Crystal record: Mg2Hg2ZnSe5 (I-4m2)

Mg2Hg2ZnSe5 was modelled from Cd2Hg2ZnSe5 (I-4m2; itself a constructed crystal) by replacing Cd by Mg.

VASP relaxed the cell in r2SCAN, with PBE PAW potentials (Mg, Zn, Se, Hg), a 450 eV cutoff, Gaussian smearing of 0.02 eV. That geometry also served for the hybrid HSE06 (VASP). A copy was also relaxed with PBEsol (VASP) and the machine-learned potential PET-MAD-S 1.6.

Computing times, on virtual CPUs of a shared AMD EPYC server
Method | k-points | One run
r2SCAN (VASP) | 5×5×5 | 5.7 min on 2 CPUs
PBEsol (VASP) | 5×5×5 | 2.7 min on 1 CPU
SCAN (VASP) | 5×5×5 | 9.9 min on 2 CPUs
HSE06 (VASP) | 3×3×3 | 2.5 min on 12 CPUs
PET-MAD-S 1.6 | n/a | under 1 s on 1 CPU
One run is the wall time to compute the 10-atom cell from scratch, at fixed geometry with those k-points, plus any analysis of its bands, orbitals and charges, which differs between methods.

Spin-orbit coupling is left out of the properties listed below, though the crystal holds Hg.

Tetragonal, I-4m2 (No. 119), with a = 4.232 Å, c = 29.941 Å
Zn 2a (0, 0, 0)
Se 2c (0, 1/2, 1/4), 4f (0, 1/2, 0.0443), 4f (1/2, 0, 0.1414)
Mg 4e (0, 0, 0.4068)
Hg 4e (0, 0, 0.1959)

Mg has 4 Se at 2.56 to 2.57 Å; Zn has 4 Se at 2.50 Å; Hg has 4 Se at 2.66 to 2.67 Å.

At 0 K, PET-MAD-S 1.6 finds no imaginary vibration in a supercell of 40 atoms.

Band gap (eV): r2SCAN gives 0.83, HSE06 gives 1.33, PBEsol gives 0.41
Formation energy (eV/atom): r2SCAN gives −0.832, PBEsol gives −0.677, PET-MAD-S 1.6 gives −0.847
Volume per atom (Å³): r2SCAN gives 26.81, PBEsol gives 26.49, PET-MAD-S 1.6 gives 26.89
Bulk modulus (GPa): PET-MAD-S 1.6 gives 49
Harmonic-mean electron mass (m_e): r2SCAN gives 0.111, PBEsol gives 0.063
Harmonic-mean hole mass (m_e): r2SCAN gives 0.31, PBEsol gives 0.18

In r2SCAN the gap is direct; the valence edge is mainly Se p; the conduction edge is mainly Hg s and Se s.